Relaxed point defects in InSbMgTe (Pca21)

Each is one defect in a periodic cell, named by the atoms that it adds and removes. Nearby atoms may have rearranged, and its site needn't be the most stable one. Unless it was free, the lattice is the bulk crystal's, which may come from another functional.

One interstitial Sb atom (In12Mg12Sb13Te12, charge -2, atomic moments summing to 0.4 μB), loosely relaxed in r2SCAN+rVV10:
49
Lattice="-7.9191 0 7.5169 0 -9.1838 7.5169 7.9191 9.1838 7.5169" pbc="T T T"
Sb 0.507 -1.405 2.751
Mg 3.042 3.573 3.727
Mg -0.775 -3.605 3.806
In -0.863 0.807 3.76
Sb -0.677 1.307 6.512
Te 3.328 3.43 6.508
Te -0.571 -3.403 6.592
Sb -4.565 -1.289 6.551
In 0.702 -0.909 7.523
In -3.288 1.015 7.52
Mg 0.682 3.587 7.488
Mg 4.634 5.679 7.498
Mg 0.872 -5.586 7.603
Mg -3.204 -3.508 7.561
Sb 2.872 -3.243 9.771
Sb -3.42 -8.011 10.247
Te 0.386 -6.039 10.301
Te -3.344 -3.463 10.337
Sb 0.347 -1.052 10.286
Sb -3.67 1.231 10.273
Sb 4.612 1.232 10.269
Te 0.862 3.362 10.269
Te 4.557 5.759 10.311
Mg -4.718 -5.733 11.149
Mg -0.579 -3.54 11.084
In -4.792 -1.088 11.208
In 3.056 -0.896 11.187
In -0.987 1.236 11.19
Mg 3.381 3.454 11.331
Mg -0.45 5.599 11.349
In 3.191 8.143 11.28
Te -4.563 -5.809 13.906
Te -0.523 -3.362 13.862
Sb 3.359 -1.257 13.965
Sb -4.602 -1.218 13.996
Sb -0.623 1.27 14.001
Sb 7.358 1.329 14.054
Te 3.369 3.405 14.129
Te -0.615 5.767 14.111
Mg -3.207 -3.494 14.828
In 0.729 -0.991 14.96
In 4.726 0.948 14.98
In -3.236 1.026 14.98
Mg 0.699 3.482 15.032
In 0.719 8.217 15.017
Te -2.424 -4.488 17.275
Sb 0.627 -1.316 17.767
Te 0.558 3.364 17.814
In -0.709 0.906 18.788

One interstitial In atom (In13Mg12Sb12Te12, charge +3), relaxed in r2SCAN+rVV10:
49
Lattice="-7.9191 0 7.5169 0 -9.1838 7.5169 7.9191 9.1838 7.5169" pbc="T T T"
Sb 0.678 -1.301 2.665
In -0.82 0.888 3.698
Mg -0.783 -3.551 3.755
Mg 3.233 3.522 3.812
Te -0.641 -3.378 6.525
Sb -4.656 -1.202 6.521
Sb -0.5 1.19 6.457
Te 3.343 3.384 6.585
In -3.109 1.074 7.38
Mg 0.722 -5.549 7.488
Mg -3.246 -3.415 7.547
In 0.793 -1.058 7.477
Mg 0.752 3.456 7.549
Mg 4.591 5.68 7.553
In -5.979 0.935 8.693
Sb -3.368 1.249 10.24
Sb -3.405 -7.896 10.309
Te 0.58 -5.837 10.314
Te -3.296 -3.442 10.332
Sb 0.666 -1.281 10.264
Te 0.596 3.391 10.319
Te 4.539 5.813 10.344
Sb 4.614 1.322 10.35
Mg -0.809 5.643 11.179
In 3.187 8.2 11.213
Mg -4.68 -5.644 11.324
Mg -0.688 -3.482 11.317
In -4.582 -1.093 11.291
In 3.294 -0.953 11.256
In -0.605 0.976 11.254
Mg 3.221 3.538 11.313
Sb 3.411 -1.187 14.04
Sb -0.637 1.219 14.033
Te -0.746 5.444 13.979
Te -4.526 -5.693 14.111
Te -0.479 -3.449 14.086
Sb -4.509 -1.252 14.065
Sb 7.39 1.125 14.117
Te 3.397 3.48 14.101
In 0.515 7.753 14.783
Mg -3.106 -3.457 15.028
In 0.763 -0.993 14.99
In 4.689 1.1 15.045
In -3.23 1.02 15.072
Mg 0.794 3.38 15.068
Te -3.436 -3.404 17.797
Sb 0.576 -1.281 17.792
Te 0.636 3.44 17.857
In -0.641 1.023 18.755

One interstitial In atom (In13Mg12Sb12Te12, charge +2, atomic moments summing to 0.5 μB), relaxed in r2SCAN+rVV10:
49
Lattice="-7.9191 0 7.5169 0 -9.1838 7.5169 7.9191 9.1838 7.5169" pbc="T T T"
Sb 0.515 -1.239 2.603
In -0.767 1.015 3.629
Mg 3.29 3.507 3.665
Mg -0.748 -3.464 3.75
Sb -4.572 -1.226 6.435
Sb -0.611 1.285 6.427
Te 3.429 3.523 6.447
Te -0.605 -3.426 6.542
Mg 0.779 -5.687 7.432
In 0.622 -1.007 7.425
In -3.232 1.012 7.402
Mg 0.827 3.468 7.365
Mg -3.256 -3.464 7.459
Mg 4.75 5.753 7.49
Te 0.681 3.695 10.136
Sb -3.364 -7.84 10.19
Te 0.674 -5.823 10.22
Sb -3.265 1.257 10.213
Sb 4.54 1.331 10.234
Te -3.377 -3.388 10.271
Sb 0.605 -1.148 10.256
Te 4.584 5.857 10.266
In -0.529 1.348 11.016
Mg -0.673 -3.611 11.123
In -4.836 -0.956 11.104
Mg -4.729 -5.658 11.232
In 3.27 -0.976 11.183
Mg 3.267 3.609 11.231
Mg -0.773 5.827 11.218
In 3.251 8.266 11.164
In -1.927 -1.048 12.41
Sb -0.631 1.274 13.919
Sb 7.297 1.316 13.926
Te -4.512 -5.729 14.022
Te -0.536 -3.41 13.989
Sb -4.586 -1.184 13.965
Sb 3.417 -1.215 13.959
Te 3.346 3.453 14.012
Te -0.576 5.786 13.992
In 0.714 8.244 14.844
In 4.703 1.065 14.927
Mg -3.201 -3.468 14.967
In 0.838 -0.945 14.953
In -3.298 1.131 14.975
Mg 0.761 3.569 15.009
Te -3.371 -3.371 17.739
Sb 0.626 -1.172 17.722
Te 0.565 3.483 17.781
In -0.734 1.06 18.659

Te in place of one In atom (In11Mg12Sb12Te13, charge +1), relaxed in r2SCAN+rVV10:
48
Lattice="-7.9191 0 7.5169 0 -9.1838 7.5169 7.9191 9.1838 7.5169" pbc="T T T"
Sb 0.6 -1.337 2.812
In -0.704 0.955 3.72
Mg -0.771 -3.617 3.779
Mg 3.243 3.522 3.757
Te -0.786 -3.916 6.503
Sb -4.559 -1.302 6.507
Sb -0.588 1.465 6.528
Te 3.362 3.496 6.547
Te 0.629 -1.01 7.368
Mg -3.309 -3.593 7.516
In -3.236 0.954 7.475
Mg 0.775 3.713 7.54
Mg 4.722 5.742 7.498
Mg 0.767 -5.895 7.555
Sb -3.324 -7.917 10.286
Te 0.62 -5.795 10.347
Te -3.381 -3.391 10.327
Sb 0.711 -1.163 10.257
Sb -3.36 1.278 10.255
Sb 4.645 1.365 10.304
Te 0.613 3.47 10.306
Te 4.551 5.787 10.283
Mg -0.728 -3.494 11.139
In -4.7 -0.981 11.221
In 3.381 -0.931 11.212
In -0.736 1.079 11.174
In 3.248 8.192 11.231
Mg -4.674 -5.689 11.279
Mg 3.231 3.549 11.31
Mg -0.708 5.718 11.296
Te -0.699 -3.348 13.969
Sb 3.306 -1.259 13.997
Sb 7.286 1.133 14.041
Sb -0.647 1.247 13.969
Te -4.539 -5.803 14.077
Sb -4.504 -1.135 14.06
Te 3.28 3.345 14.087
Te -0.573 5.725 14.08
In 0.687 -0.991 14.962
In 4.662 0.977 15.004
In -3.227 1.151 15.044
Mg 0.69 3.446 15.035
In 0.733 8.12 15.029
Mg -3.29 -3.512 15.052
Te -3.334 -3.397 17.832
Sb 0.639 -1.265 17.751
Te 0.642 3.383 17.816
In -0.652 0.986 18.76

Te in place of one In atom (In11Mg12Sb12Te13, charge +2, atomic moments summing to 0.5 μB), relaxed in r2SCAN+rVV10:
48
Lattice="-7.9191 0 7.5169 0 -9.1838 7.5169 7.9191 9.1838 7.5169" pbc="T T T"
Sb 0.602 -1.335 2.801
Mg -0.766 -3.613 3.748
In -0.718 0.935 3.707
Mg 3.251 3.547 3.784
Te -0.724 -3.918 6.538
Sb -4.568 -1.302 6.485
Sb -0.602 1.393 6.53
Te 3.354 3.497 6.566
Te 0.636 -1.038 7.405
Mg -3.334 -3.598 7.53
In -3.25 0.922 7.501
Mg 0.769 3.685 7.549
Mg 4.718 5.742 7.514
Mg 0.886 -5.904 7.625
Sb -3.321 -7.914 10.262
Te -3.383 -3.375 10.328
Sb 0.703 -1.181 10.28
Sb -3.368 1.297 10.268
Sb 4.639 1.37 10.297
Te 0.595 3.465 10.311
Te 4.55 5.788 10.304
Te 0.625 -5.811 10.387
Mg -0.742 -3.517 11.155
In -4.706 -0.965 11.207
In 3.393 -0.931 11.198
In -0.745 1.08 11.17
In 3.251 8.204 11.208
Mg -4.669 -5.686 11.252
Mg 3.213 3.549 11.302
Mg -0.718 5.717 11.309
Te -4.482 -5.825 14.049
Te -0.688 -3.357 13.974
Sb 3.291 -1.273 13.983
Sb -0.663 1.241 13.968
Sb 7.27 1.233 13.998
Sb -4.528 -1.163 14.051
Te 3.28 3.339 14.078
Te -0.579 5.794 14.091
In 0.681 -0.989 14.969
In 4.652 0.961 14.981
In -3.25 1.146 15.04
Mg 0.67 3.477 15.012
In 0.739 8.191 15.032
Mg -3.271 -3.532 15.06
Te -3.335 -3.392 17.829
Sb 0.639 -1.276 17.755
Te 0.643 3.39 17.799
In -0.647 0.995 18.71

Sb in place of one Mg atom (In12Mg11Sb13Te12, charge +3), loosely relaxed in r2SCAN+rVV10:
48
Lattice="-7.9191 0 7.5169 0 -9.1838 7.5169 7.9191 9.1838 7.5169" pbc="T T T"
Sb 0.613 -1.297 2.706
In -0.698 0.992 3.568
Mg -0.746 -3.525 3.735
Mg 3.197 3.546 3.716
Te -0.581 -3.35 6.524
Sb -4.519 -1.257 6.485
Sb -0.719 1.135 6.472
Te 3.414 3.371 6.552
Mg 0.712 -5.636 7.488
Mg -3.202 -3.516 7.489
In 0.815 -1.044 7.531
Sb 0.666 3.456 7.456
Mg 4.739 5.739 7.55
In -3.391 1.059 7.567
Sb -3.35 -7.887 10.262
Te 0.6 -5.773 10.304
Te -3.377 -3.412 10.28
Sb 0.678 -1.333 10.305
Sb -3.377 1.278 10.338
Sb 4.617 1.27 10.273
Te 0.556 3.338 10.301
Te 4.545 5.78 10.311
Mg -0.775 -3.556 11.19
In -4.708 -1.035 11.181
In -0.794 0.809 11.232
In 3.27 8.215 11.215
Mg -4.699 -5.667 11.265
In 3.283 -0.958 11.267
Mg 3.288 3.509 11.264
Mg -0.736 5.735 11.282
Sb -4.537 -1.293 13.972
Sb 3.343 -1.257 14.037
Sb 7.3 1.299 14.034
Sb -0.629 1.359 13.979
Te 3.373 3.407 14.04
Te -4.577 -5.747 14.068
Te -0.651 -3.34 14.055
Te -0.564 5.791 14.059
In 0.755 8.235 14.947
In 0.78 -0.839 15.049
In -3.2 0.888 15.041
In 4.691 0.992 14.995
Mg -3.305 -3.532 15.111
Mg 0.784 3.559 15.063
Sb 0.635 -1.246 17.802
Te 0.606 3.412 17.833
Te -3.353 -3.396 17.88
In -0.691 1.023 18.77

Mg in place of one Te atom (In12Mg13Sb12Te11, charge +2), relaxed in r2SCAN+rVV10:
48
Lattice="-7.9191 0 7.5169 0 -9.1838 7.5169 7.9191 9.1838 7.5169" pbc="T T T"
Sb 0.63 -1.119 2.806
In -0.321 1.509 3.57
Mg -0.856 -3.264 3.721
Mg 3.386 3.404 3.889
Mg 0.531 -5.61 5.813
Sb -0.578 1.396 6.42
Te -0.669 -3.273 6.529
Sb -4.567 -1.35 6.501
Te 3.299 3.384 6.636
In 0.735 -0.865 7.431
In -3.151 0.873 7.381
Mg 4.631 5.683 7.526
Mg -3.231 -3.545 7.586
Mg 0.695 3.538 7.666
Mg 1.208 -6.863 8.783
Sb 0.622 -1.214 10.246
Sb -3.385 1.184 10.19
Te 4.483 5.712 10.31
Sb -3.13 -7.928 10.421
Te -3.325 -3.5 10.391
Sb 4.562 1.282 10.36
Te 0.557 3.451 10.44
In 3.347 8.186 11.24
Mg -4.602 -5.788 11.344
In -4.671 -1.066 11.258
In 3.207 -0.957 11.328
In -0.761 1.022 11.28
Mg 3.184 3.482 11.392
Mg -0.748 5.741 11.35
Mg -0.826 -3.215 11.473
Sb -4.571 -1.26 14.059
Sb 3.29 -1.241 14.11
Sb -0.676 1.308 14.083
Te -0.662 -3.399 14.21
Sb 7.242 1.21 14.195
Te 3.319 3.41 14.189
Te -0.636 5.792 14.155
Te -4.741 -5.833 14.308
In 0.782 8.116 15.048
In 0.668 -0.934 15.056
In -3.26 0.984 15.084
Mg 0.689 3.53 15.079
Mg -3.318 -3.488 15.151
In 4.57 1.011 15.165
Te -3.432 -3.423 17.945
Sb 0.687 -1.23 17.853
Te 0.59 3.496 18.003
In -0.75 0.935 18.84

Mg in place of one Te atom (In12Mg13Sb12Te11, charge +4), relaxed in r2SCAN+rVV10:
48
Lattice="-7.9191 0 7.5169 0 -9.1838 7.5169 7.9191 9.1838 7.5169" pbc="T T T"
Sb 0.768 -1.08 2.569
Mg -0.797 -3.223 3.664
In -0.966 0.67 3.806
Mg 0.581 -5.549 6.024
Te -0.717 -3.194 6.467
Sb -4.629 -1.221 6.539
Sb -0.47 1.319 6.457
Te 3.319 3.387 6.698
In -3.006 0.911 7.444
Mg -3.275 -3.477 7.541
In 0.766 -0.965 7.512
Mg 0.713 3.615 7.581
Mg 4.589 5.705 7.601
Mg -5.93 1.144 8.325
Sb -3.441 1.217 10.239
Sb -3.415 -7.853 10.302
Te -3.357 -3.433 10.346
Sb 0.619 -1.135 10.293
Te 0.533 3.512 10.34
Sb 4.539 1.386 10.38
Te 4.492 5.847 10.368
Mg -0.775 5.788 11.249
In -0.719 1.122 11.276
In 3.19 8.236 11.257
Mg -4.607 -5.649 11.444
In -4.626 -1.063 11.362
In 3.196 -0.834 11.362
Mg 3.149 3.592 11.353
Mg -0.964 -2.963 11.559
Mg -4.103 3.55 11.56
Sb -4.552 -1.272 14.125
Sb 3.276 -1.247 14.107
Sb -0.689 1.348 14.084
Te -0.71 5.564 14.074
Te -0.655 -3.341 14.228
Sb 7.258 1.227 14.233
Te 3.324 3.452 14.153
Te -4.644 -5.822 14.297
In 0.535 7.918 14.734
In 4.559 1.025 15.041
In 0.67 -0.876 15.058
In -3.245 0.987 15.134
Mg -3.272 -3.5 15.178
Mg 0.761 3.457 15.206
Sb 0.577 -1.142 17.849
Te -3.443 -3.276 17.927
Te 0.602 3.557 18.098
In -0.797 1.033 18.882

Mg in place of one Te atom (In12Mg13Sb12Te11, charge -2), loosely relaxed in r2SCAN+rVV10:
48
Lattice="-7.9191 0 7.5169 0 -9.1838 7.5169 7.9191 9.1838 7.5169" pbc="T T T"
Mg 1.421 2.107 2.258
Sb 0.526 -0.794 2.848
Mg -0.693 -3.24 3.695
In -0.92 1.792 3.896
Mg 2.916 4.076 3.983
Te -0.657 -3.433 6.484
Sb -4.615 -1.141 6.609
Sb -0.684 1.204 6.693
Te 3.395 3.464 6.716
Mg 0.87 -5.616 7.407
Mg -3.266 -3.425 7.564
In 0.666 -1.088 7.583
In -3.327 1.159 7.636
Mg 0.717 3.441 7.64
Mg 4.698 5.747 7.6
Sb -3.45 -7.95 10.224
Sb 4.484 1.236 10.249
Te -3.153 -3.367 10.346
Sb 0.548 -1.704 10.353
Sb -3.547 1.546 10.449
Te 0.591 3.352 10.439
Te 4.541 5.842 10.393
Mg -4.717 -5.599 11.003
In 3.192 -1.1 11.14
In -0.821 0.772 11.142
Mg -0.046 -4.496 11.197
In -4.68 -0.961 11.2
Mg 3.242 3.513 11.29
Mg -0.691 5.673 11.319
In 3.145 8.24 11.312
Te -4.471 -5.701 13.805
Te -0.519 -3.536 13.953
Sb 3.357 -1.274 13.962
Sb -4.632 -1.248 14.012
Sb -0.635 1.179 13.976
Sb 7.254 1.397 13.964
Te 3.313 3.474 14.101
Te -0.598 5.836 14.124
Mg -3.159 -3.475 14.854
In 0.715 -1.097 14.935
In -3.249 0.981 14.981
In 4.654 1.005 14.959
Mg 0.649 3.47 14.999
In 0.664 8.357 15.05
Te -3.215 -3.394 17.679
Sb 0.572 -1.265 17.753
Te 0.478 3.532 17.795
In -0.815 0.962 18.723

Mg in place of one Te atom (In12Mg13Sb12Te11, charge +3, atomic moments summing to 0.4 μB), relaxed in r2SCAN+rVV10:
48
Lattice="-7.9191 0 7.5169 0 -9.1838 7.5169 7.9191 9.1838 7.5169" pbc="T T T"
Sb 0.723 -1.195 2.664
In -0.568 1.159 3.592
Mg -0.874 -3.253 3.713
Mg 0.543 -5.574 5.972
Sb -0.558 1.385 6.41
Te -0.692 -3.21 6.5
Sb -4.548 -1.357 6.464
Te 3.318 3.378 6.659
In -3.131 0.868 7.339
In 0.734 -0.87 7.444
Mg 4.631 5.694 7.516
Mg -3.229 -3.544 7.596
Mg 0.706 3.566 7.61
Mg -6.306 1.656 8.826
Sb 0.59 -1.127 10.246
Sb -3.454 1.182 10.161
Te 4.475 5.742 10.286
Sb -3.268 -7.899 10.354
Te -3.349 -3.486 10.393
Sb 4.559 1.335 10.384
Te 0.536 3.509 10.379
In 3.296 8.177 11.209
In -4.647 -1.076 11.327
In 3.177 -0.88 11.337
In -0.757 1.121 11.274
Mg -0.767 5.791 11.298
Mg -4.62 -5.743 11.419
Mg 3.155 3.529 11.381
Mg -0.922 -3.015 11.54
Mg -4.3 3.479 11.476
Sb -4.567 -1.258 14.107
Sb 3.273 -1.249 14.097
Sb -0.683 1.345 14.081
Te -0.641 5.707 14.11
Te -0.662 -3.365 14.228
Sb 7.262 1.216 14.245
Te 3.326 3.422 14.177
Te -4.712 -5.845 14.326
In 0.744 8.03 14.859
In 0.662 -0.898 15.05
In -3.243 0.987 15.122
In 4.565 1.004 15.098
Mg -3.31 -3.508 15.155
Mg 0.727 3.504 15.162
Sb 0.64 -1.169 17.846
Te -3.446 -3.336 17.929
Te 0.586 3.534 18.078
In -0.759 0.989 18.888

Mg in place of one Te atom (In12Mg13Sb12Te11, charge +1, atomic moments summing to 0.4 μB), relaxed in r2SCAN+rVV10:
48
Lattice="-7.9191 0 7.5169 0 -9.1838 7.5169 7.9191 9.1838 7.5169" pbc="T T T"
Sb 0.592 -0.793 2.806
Mg -0.81 -3.096 3.676
In -0.352 1.986 3.659
Mg 2.937 3.431 3.759
Mg 0.61 -5.565 5.981
Te -0.694 -3.228 6.476
Sb -4.595 -1.302 6.519
Sb -0.577 1.314 6.5
Te 3.233 3.382 6.555
In 0.749 -0.92 7.539
In -3.148 0.906 7.452
Mg 4.559 5.663 7.512
Mg -3.24 -3.503 7.584
Mg 0.666 3.484 7.717
Mg -6.224 1.728 8.783
Sb 0.581 -1.373 10.332
Sb -3.409 1.309 10.262
Sb 4.527 1.277 10.332
Te 4.504 5.753 10.311
Sb -3.131 -7.907 10.421
Te -3.3 -3.416 10.381
Te 0.581 3.429 10.491
Mg -4.607 -5.729 11.238
In 3.306 8.221 11.242
In -4.681 -0.99 11.262
In 3.198 -0.995 11.293
In -0.752 0.957 11.294
Mg -0.704 -3.674 11.379
Mg 3.22 3.504 11.401
Mg -0.792 5.705 11.357
Te -4.603 -5.793 14.136
Sb -4.577 -1.269 14.06
Sb 3.319 -1.207 14.094
Sb -0.671 1.282 14.105
Te -0.621 -3.444 14.164
Sb 7.276 1.223 14.153
Te 3.331 3.427 14.201
Te -0.67 5.73 14.183
In 0.678 -0.979 15.04
In -3.292 1.006 15.047
In 0.715 8.076 15.022
Mg -3.271 -3.487 15.133
Mg 0.705 3.485 15.144
In 4.626 1.026 15.17
Sb 0.64 -1.24 17.846
Te -3.474 -3.484 17.936
Te 0.551 3.584 18.044
In -0.775 0.96 18.816

Mg in place of one Te atom (In12Mg13Sb12Te11, charge -1, atomic moments summing to 0.3 μB), loosely relaxed in r2SCAN+rVV10:
48
Lattice="-7.9191 0 7.5169 0 -9.1838 7.5169 7.9191 9.1838 7.5169" pbc="T T T"
Mg 1.365 2.033 2.271
Sb 0.528 -0.783 2.828
Mg -0.734 -3.214 3.683
In -0.972 1.815 3.946
Mg 3.031 3.93 3.853
Te -0.66 -3.398 6.479
Sb -4.603 -1.195 6.578
Te 3.344 3.463 6.629
Sb -0.666 1.215 6.721
Mg 0.858 -5.563 7.345
Mg -3.258 -3.451 7.583
In 0.692 -1.076 7.581
In -3.314 1.096 7.592
Mg 4.66 5.737 7.558
Mg 0.71 3.459 7.672
Sb 4.508 1.276 10.25
Sb -3.475 -7.956 10.261
Sb 0.564 -1.662 10.346
Te -3.142 -3.394 10.366
Sb -3.526 1.469 10.395
Te 4.521 5.826 10.356
Te 0.583 3.348 10.458
Mg -4.725 -5.604 11.051
Mg -0.173 -4.43 11.156
In -4.69 -0.995 11.218
In 3.201 -1.039 11.153
In -0.812 0.781 11.176
Mg 3.234 3.517 11.313
Mg -0.7 5.681 11.319
In 3.135 8.202 11.288
Te -4.461 -5.712 13.868
Te -0.489 -3.528 13.943
Sb -4.614 -1.252 14.024
Sb 3.372 -1.231 13.971
Sb -0.641 1.197 13.994
Sb 7.294 1.359 14.005
Te 3.331 3.462 14.117
Te -0.616 5.818 14.124
Mg -3.127 -3.471 14.871
In 0.729 -1.068 14.942
In -3.262 1.005 14.975
In 4.677 1.022 15.002
Mg 0.668 3.475 15.008
In 0.685 8.276 15.027
Te -3.237 -3.359 17.699
Sb 0.548 -1.241 17.762
Te 0.491 3.579 17.809
In -0.779 1.035 18.726

Mg in place of one Sb atom (In12Mg13Sb11Te12, charge +1), relaxed in r2SCAN+rVV10:
48
Lattice="-7.9191 0 7.5169 0 -9.1838 7.5169 7.9191 9.1838 7.5169" pbc="T T T"
In -0.552 0.858 3.492
Mg -0.689 -3.564 3.674
Sb -0.607 1.534 6.243
Te -0.6 -3.384 6.426
Te 3.367 3.446 6.501
Sb -4.465 -1.233 6.564
Mg 0.715 -5.622 7.385
In -3.124 1.084 7.423
Mg 4.71 5.726 7.414
Mg -3.176 -3.592 7.465
In 0.56 -0.82 7.609
Mg 0.772 3.599 7.587
Mg -1.315 -1.266 9.621
Sb -3.234 -7.89 10.232
Te 0.87 -5.896 10.182
Sb -7.113 -1.409 10.154
Sb 4.561 1.36 10.215
Te 4.628 5.875 10.216
Sb -2.843 1.097 10.318
Te -2.981 -3.462 10.389
Te 0.584 3.475 10.372
Mg -4.439 3.428 11.219
Mg 3.274 3.654 11.201
Mg -4.654 -5.735 11.297
In -4.583 -0.96 11.295
In 2.808 -0.578 11.302
Mg -0.911 5.744 11.258
In 3.341 8.236 11.284
In 0.083 0.81 11.401
Mg -1.004 -4.99 12.04
Sb 3.303 -1.217 13.997
Sb 7.287 1.285 14.007
Te 3.324 3.432 14.015
Te -0.567 5.799 14.04
Te -4.514 -5.694 14.099
Sb -4.724 -1.21 14.094
Sb -0.632 1.29 14.092
Te -0.619 -3.316 14.217
In -3.288 1.014 14.95
In 4.655 1.029 14.95
In 0.776 8.228 14.895
Mg 0.726 3.532 15.039
In 0.778 -0.87 15.141
Mg -3.268 -3.383 15.155
Te 0.67 3.356 17.83
Te -3.608 -3.201 17.919
Sb 0.69 -1.301 17.891
In -0.751 0.932 18.747

Mg in place of one Sb atom (In12Mg13Sb11Te12, charge +3), relaxed in r2SCAN+rVV10:
48
Lattice="-7.9191 0 7.5169 0 -9.1838 7.5169 7.9191 9.1838 7.5169" pbc="T T T"
Sb 0.663 -1.198 2.813
In -0.807 1.07 3.545
Mg -0.734 -3.438 3.845
Mg 3.38 3.433 3.813
Sb -0.766 1.561 6.362
Sb -4.588 -1.328 6.534
In 0.751 -0.688 6.62
Te 3.391 3.386 6.591
Te -0.485 -3.288 6.79
Mg 0.697 -5.837 7.369
In -3.294 0.93 7.449
Mg 4.654 5.729 7.532
Mg -3.218 -3.502 7.592
Mg 0.807 3.56 7.568
Mg 1.847 -2.972 8.935
Sb -3.427 -7.93 10.159
Te 0.788 -5.561 10.204
Sb -3.276 1.143 10.262
Te 4.585 5.781 10.345
Te -3.325 -3.467 10.388
Sb 4.404 1.152 10.412
Te 0.608 3.452 10.359
In 2.625 -1.034 11.003
Mg -4.754 -5.752 11.277
In -4.619 -1.081 11.307
Mg 3.266 3.525 11.34
Mg -0.72 5.75 11.331
In 3.28 8.17 11.268
Mg -0.798 -3.67 11.436
In -0.852 1.354 11.531
Sb 3.304 -1.321 13.791
Sb 7.212 1.181 14.024
Te -4.565 -5.795 14.091
Te -0.512 -3.352 14.115
Te 3.361 3.454 14.132
Te -0.627 5.77 14.12
Sb -4.469 -1.304 14.177
Sb -0.572 1.265 14.262
In 4.558 0.934 14.875
In 0.703 8.163 14.996
Mg -3.062 -3.675 15.069
In 0.885 -0.979 15.077
In -3.227 1.054 15.177
Mg 0.76 3.591 15.156
Te -3.389 -3.429 17.821
Sb 0.658 -1.245 17.832
Te 0.506 3.438 17.95
In -0.824 0.93 18.748

Mg in place of one Sb atom (In12Mg13Sb11Te12, charge +5), relaxed in r2SCAN+rVV10:
48
Lattice="-7.9191 0 7.5169 0 -9.1838 7.5169 7.9191 9.1838 7.5169" pbc="T T T"
Sb 0.554 -1.32 2.901
In -0.748 1.025 3.715
Mg -0.884 -3.6 3.786
Mg 3.141 3.388 3.921
In 0.563 -1.108 6.303
Te -0.642 -3.571 6.585
Sb -4.628 -1.345 6.575
Sb -0.611 1.375 6.617
Te 3.33 3.31 6.711
In -3.269 0.91 7.419
Mg 0.628 3.868 7.405
Mg 0.823 -5.771 7.511
Mg -3.293 -3.587 7.497
Mg 4.822 5.529 7.676
Mg 2.01 1.211 8.294
Sb -3.541 1.18 10.208
Sb 4.418 1.171 10.249
Te 0.656 3.241 10.196
Te 0.622 -5.79 10.309
Te -3.535 -3.511 10.283
Sb -3.409 -7.948 10.406
Te 4.423 5.7 10.403
Mg -4.873 -5.757 11.305
In -4.685 -1.118 11.291
Mg -0.637 5.614 11.284
In 3.183 8.152 11.317
Mg -1.148 -4.062 11.43
In -1.149 1.417 11.448
Mg 3.216 3.447 11.443
In 3.866 -1.194 11.539
Te -0.775 -3.191 14.001
Te -4.509 -5.836 14.071
Sb -4.577 -1.278 14.138
Sb 7.226 1.265 14.098
Sb -0.407 1.354 14.087
Te -0.564 5.793 14.068
Sb 3.427 -1.431 14.227
Te 3.363 3.272 14.173
In 0.802 -0.988 15.007
In -2.957 0.868 14.998
Mg -3.326 -3.587 15.137
In 0.691 8.224 15.071
In 4.681 0.907 15.164
Mg 0.816 3.678 15.156
Sb 0.587 -1.292 17.772
Te -3.319 -3.643 17.924
Te 0.432 3.339 17.873
In -0.734 0.918 18.833

Mg in place of one Sb atom (In12Mg13Sb11Te12, charge -1), loosely relaxed in r2SCAN+rVV10:
48
Lattice="-7.9191 0 7.5169 0 -9.1838 7.5169 7.9191 9.1838 7.5169" pbc="T T T"
Sb 0.708 -1.205 2.761
Mg -0.725 -3.454 3.711
In -0.686 1.029 3.753
Te -0.68 -3.411 6.495
Sb -4.57 -1.214 6.546
Sb -0.618 1.307 6.549
Te 3.334 3.391 6.524
Mg 0.62 -5.707 7.365
Mg -3.262 -3.499 7.54
Mg 0.702 3.603 7.465
Mg 4.564 5.726 7.474
In -3.238 1.06 7.553
In 0.235 -0.95 8.159
Mg 2.234 -2.94 9.137
Te 0.795 -5.561 10.2
Sb -3.309 -7.914 10.263
Te 0.657 3.502 10.282
Te 4.55 5.776 10.296
Te -3.117 -3.415 10.372
Sb 4.267 1.01 10.375
Sb -3.078 1.085 10.388
Mg -0.295 -3.04 11.012
In -0.273 0.801 11.16
Mg -4.448 3.36 11.221
Mg -4.644 -5.677 11.272
In 2.162 -0.927 11.283
Mg 3.262 3.463 11.263
Mg -0.641 5.685 11.331
In 3.252 8.205 11.266
In -4.596 -1.082 11.364
Te -0.467 -3.28 13.836
Sb 3.256 -1.208 13.943
Sb 7.21 1.214 14.026
Sb -0.756 1.269 14.017
Te -4.599 -5.708 14.087
Te 3.251 3.455 14.105
Te -0.66 5.771 14.131
Sb -4.839 -1.283 14.224
Mg -3.048 -3.43 14.807
In 4.577 1.012 14.976
In 0.709 8.188 14.986
In 0.713 -0.874 15.058
In -3.329 0.929 15.103
Mg 0.608 3.448 15.1
Te -3.146 -3.622 17.631
Sb 0.615 -1.23 17.834
Te 0.553 3.376 17.905
In -0.944 0.898 18.76
